Relaxed surfaces of Fe2CoPd (Fm-3m)

Miller indices refer to the conventional cell with roughly a = 5.9 Å. A slab's termination, or an adsorbate's site, needn't be the most stable one. Unless it was free, the lattice is the bulk crystal's, which may come from another functional.

A (110) slab (5 Co, 10 Fe and 5 Pd atoms, net moment 43 μB), relaxed in r2SCAN with the first 4 atoms held:
20
Lattice="4.1707 0 0 0 5.8983 0 0 0 22.6214" pbc="T T F"
Co 0 0 11.311
Fe 2.085 1.475 11.311
Pd 0 2.949 11.311
Fe 2.085 4.424 11.311
Fe 2.085 1.412 7.076
Fe 2.085 4.486 7.076
Pd 0 2.949 7.176
Co 0 0 7.351
Pd 2.085 0 9.244
Fe 0 1.49 9.21
Co 2.085 2.949 9.224
Fe 0 4.409 9.21
Pd 2.085 0 13.377
Fe 0 1.49 13.411
Co 2.085 2.949 13.398
Fe 0 4.409 13.411
Co 0 0 15.27
Pd 0 2.949 15.446
Fe 2.085 1.412 15.545
Fe 2.085 4.486 15.545

A (331) slab (16 Co, 32 Fe and 16 Pd atoms, net moment 136.8 μB), relaxed in r2SCAN with the first 22 atoms held:
64
Lattice="4.1707 0 0 0 18.1797 0 0 0 25.1052" pbc="T T F"
Fe 2.085 2.392 10.861
Fe 0 11.482 10.861
Co 0 0.957 11.199
Co 2.085 10.047 11.199
Fe 0 8.611 11.538
Fe 2.085 17.701 11.538
Pd 2.085 7.176 11.876
Pd 0 16.266 11.876
Fe 0 5.741 12.214
Fe 2.085 14.831 12.214
Co 2.085 4.306 12.553
Co 0 13.396 12.553
Fe 0 2.87 12.891
Fe 2.085 11.96 12.891
Pd 2.085 1.435 13.229
Pd 0 10.525 13.229
Fe 0 0 13.567
Fe 2.085 9.09 13.567
Co 0 7.655 13.906
Co 2.085 16.744 13.906
Fe 2.085 6.219 14.244
Fe 0 15.309 14.244
Co 0 18.005 7.479
Fe 0 7.523 7.721
Fe 2.085 16.646 7.697
Pd 2.085 6.047 7.853
Pd 0 15.187 7.876
Fe 0 4.616 8.11
Fe 2.085 13.748 8.107
Fe 0 1.988 8.735
Co 2.085 3.39 8.696
Fe 2.085 11.056 8.726
Co 0 12.462 8.702
Pd 2.085 0.638 9.012
Pd 0 9.649 9.17
Fe 2.085 8.147 9.346
Fe 0 17.206 9.533
Co 0 6.694 9.924
Co 2.085 15.716 9.919
Fe 2.085 5.284 10.173
Fe 0 14.344 10.2
Pd 0 3.825 10.548
Pd 2.085 12.886 10.532
Pd 0 4.815 14.573
Pd 2.085 13.876 14.558
Fe 2.085 3.358 14.906
Fe 0 12.418 14.932
Co 0 1.985 15.186
Co 2.085 11.007 15.181
Fe 2.085 0.496 15.572
Fe 0 9.554 15.759
Pd 2.085 8.052 15.935
Pd 0 17.064 16.093
Co 2.085 5.239 16.403
Fe 0 6.645 16.38
Co 0 14.312 16.409
Fe 2.085 15.713 16.37
Fe 0 3.953 16.998
Fe 2.085 13.086 16.996
Pd 2.085 2.515 17.229
Pd 0 11.654 17.253
Fe 0 1.055 17.408
Fe 2.085 10.178 17.384
Co 2.085 17.876 17.626

A (100) slab (8 Co, 16 Fe and 8 Pd atoms, net moment 68.5 μB), relaxed in r2SCAN with the first 12 atoms held:
32
Lattice="4.1707 0 0 0 8.3414 0 0 0 26.0765" pbc="T T F"
Pd 0 0 11.564
Co 2.085 2.085 11.564
Pd 0 4.171 11.564
Co 2.085 6.256 11.564
Fe 2.085 0 13.038
Fe 0 2.085 13.038
Fe 2.085 4.171 13.038
Fe 0 6.256 13.038
Co 0 0 14.513
Pd 2.085 2.085 14.513
Co 0 4.171 14.513
Pd 2.085 6.256 14.513
Fe 0 5.876 7.261
Fe 2.085 4.292 7.439
Pd 2.085 6.657 8.347
Pd 2.085 2.06 8.65
Co 0 4.089 8.715
Co 0 0.042 8.772
Fe 2.085 4.309 9.962
Fe 0 6.254 9.962
Fe 2.085 0.004 10.112
Fe 0 2.066 10.074
Fe 2.085 4.19 16.003
Fe 0 6.252 15.965
Fe 2.085 0.002 16.114
Fe 0 1.947 16.114
Co 2.085 6.214 17.305
Co 2.085 2.167 17.361
Pd 0 4.196 17.427
Pd 0 7.941 17.729
Fe 0 1.964 18.638
Fe 2.085 0.38 18.816

A (111) slab (3 Co, 6 Fe and 3 Pd atoms, net moment 25.7 μB), relaxed in r2SCAN with the first 4 atoms held:
12
Lattice="4.1707 0 0 -2.0854 3.6119 0 0 0 23.6448" pbc="T T F"
Pd 2.085 1.204 10.545
Fe 0 0 11.397
Co 0 2.408 12.248
Fe 2.085 1.204 13.099
Pd 0 2.408 7.216
Fe 2.085 1.204 7.96
Co 0 0 8.911
Fe 0 2.408 9.643
Pd 0 0 13.905
Fe 0 2.408 15.083
Co 2.085 1.204 15.519
Fe 0 0 16.341
